Relaxed structures: In0.8125Ga0.1875As/In0.6875Al0.3125As0.75Sb0.25 on In0.75Al0.25As(001)

Each layer is strained to the substrate's lattice, and an alloy is one quasirandom cell.

Bulk In0.8125Ga0.1875As, strained in its (001) plane (16 As, 3 Ga and 13 In atoms), relaxed in r2SCAN+rVV10:
32
Lattice="8.4584 0 0 0 8.4584 0 0 0 12.0514" pbc="T T T"
In 8.439 4.246 0.773
Ga 4.249 4.252 0.787
In 4.248 8.443 0.79
In 8.432 8.437 0.782
As 2.211 4.23 2.17
As 2.119 0.002 2.289
As 6.249 4.323 2.261
As 6.328 8.357 2.379
In 6.304 2.148 3.767
In 2.156 2.156 3.766
In 2.148 6.304 3.764
Ga 6.301 6.302 3.768
As 0.002 2.118 5.242
As 8.357 6.328 5.153
As 4.321 6.248 5.273
As 4.23 2.212 5.363
Ga 4.252 4.248 6.748
In 8.443 4.247 6.741
In 8.438 8.433 6.75
In 4.246 8.439 6.758
As 2.217 4.245 8.162
As 6.248 4.229 8.193
As 6.333 0.002 8.317
As 2.122 8.454 8.286
In 2.162 2.162 9.792
In 6.307 2.157 9.801
In 2.157 6.307 9.783
In 6.303 6.303 9.791
As 8.454 2.122 11.298
As 0.001 6.334 11.266
As 4.245 2.218 11.422
As 4.229 6.246 11.39

Bulk In0.6875Al0.3125As0.75Sb0.25, strained in its (001) plane (5 Al, 12 As, 11 In and 4 Sb atoms), relaxed in r2SCAN+rVV10:
32
Lattice="8.4584 0 0 0 8.4584 0 0 0 12.3014" pbc="T T T"
In 4.171 0.028 0.609
In 4.155 4.205 0.641
In 0.065 0.12 0.695
Al 0.117 4.105 0.701
As 2.049 4.205 2.192
Sb 6.431 4.2 2.22
As 2.151 0.009 2.293
Sb 6.309 0.017 2.352
In 2.136 2.153 3.826
In 2.118 6.292 3.81
In 6.313 2.16 4.049
In 6.331 6.29 4.032
As 0.051 2.14 5.431
As 4.167 2.251 5.508
As 4.16 6.213 5.531
As 0.062 6.317 5.461
In 0.084 0.016 6.938
In 4.155 0.029 6.915
In 0.001 4.213 7.034
Al 4.205 4.201 7.005
As 2.123 0.131 8.547
As 2.219 4.119 8.451
As 6.223 4.203 8.507
Sb 6.344 0.008 8.617
Al 2.127 2.158 9.949
In 2.186 6.33 9.869
Al 6.238 6.201 9.978
Al 6.341 2.244 10.052
As 4.195 2.136 11.324
As 0.049 2.239 11.381
As 4.277 6.328 11.42
Sb 8.405 6.239 11.487

A superlattice of the two layers (6 Al, 42 As, 5 Ga, 37 In and 6 Sb atoms), relaxed in r2SCAN:
96
Lattice="8.4584 0 0 0 8.4584 0 0 0 36.5293" pbc="T T T"
In 4.222 8.408 0.741
In 0.005 4.254 0.766
Ga 4.211 4.269 0.766
In 8.456 8.423 0.821
As 2.209 4.243 2.187
As 6.242 4.331 2.215
As 6.306 8.343 2.343
As 2.142 8.446 2.306
In 6.299 2.146 3.719
Ga 6.296 6.297 3.744
In 2.161 2.154 3.759
In 2.147 6.304 3.784
As 8.346 6.326 5.144
As 8.45 2.118 5.212
As 4.242 2.211 5.337
As 4.33 6.244 5.261
Ga 4.257 4.243 6.723
In 8.443 4.24 6.726
In 4.251 8.439 6.733
In 8.436 8.436 6.729
As 2.225 4.242 8.139
As 6.244 4.227 8.17
As 6.333 0.003 8.291
As 2.128 8.453 8.258
In 2.173 2.158 9.766
In 6.302 2.157 9.768
In 2.171 6.307 9.759
In 6.3 6.304 9.759
As 8.453 2.135 11.243
As 0.002 6.32 11.215
As 4.255 2.211 11.407
As 4.241 6.256 11.376
In 8.429 8.441 12.744
In 8.435 4.243 12.786
Ga 4.262 4.253 12.816
In 4.267 8.446 12.848
As 2.208 4.23 14.17
As 2.08 0.006 14.27
As 6.265 4.317 14.303
As 6.39 8.363 14.406
In 2.102 6.315 15.74
In 2.113 2.15 15.75
In 6.359 2.142 15.819
Ga 6.358 6.31 15.798
As 4.301 6.348 17.171
As 4.204 2.11 17.292
As 8.395 6.241 17.253
As 0.039 2.216 17.359
Al 0.081 4.26 18.727
In 4.177 4.269 18.759
In 0.059 8.429 18.78
In 4.165 8.422 18.769
As 2.018 4.27 20.237
Sb 6.451 4.26 20.318
As 2.124 8.429 20.403
Sb 6.325 8.43 20.464
In 2.102 2.179 21.851
In 2.111 6.284 21.934
In 6.329 2.169 22.09
In 6.326 6.288 22.182
As 0.049 2.15 23.499
As 4.159 2.262 23.529
As 4.148 6.214 23.643
As 0.064 6.318 23.581
In 0.084 0.034 25.02
In 4.153 0.054 24.976
In 0.002 4.203 25.121
Al 4.202 4.186 25.071
As 2.224 4.112 26.521
As 2.129 0.137 26.615
As 6.216 4.196 26.574
Sb 6.337 0.012 26.688
In 2.185 6.329 27.929
Al 2.128 2.157 28.01
Al 6.231 6.195 28.041
Al 6.335 2.247 28.116
As 4.19 2.143 29.377
As 0.05 2.241 29.424
Sb 8.402 6.233 29.547
As 4.271 6.319 29.484
In 4.174 0.035 30.949
In 0.063 0.13 31.035
In 4.141 4.195 31.009
Al 0.13 4.09 31.053
As 2.151 0.03 32.62
As 2.041 4.177 32.574
Sb 6.438 4.166 32.554
Sb 6.309 0.044 32.684
In 2.106 6.318 34.118
In 2.138 2.123 34.227
In 6.342 6.287 34.305
In 6.31 2.16 34.421
As 0.046 6.354 35.747
As 0.036 2.094 35.826
As 4.177 6.223 35.778
As 4.183 2.221 35.911
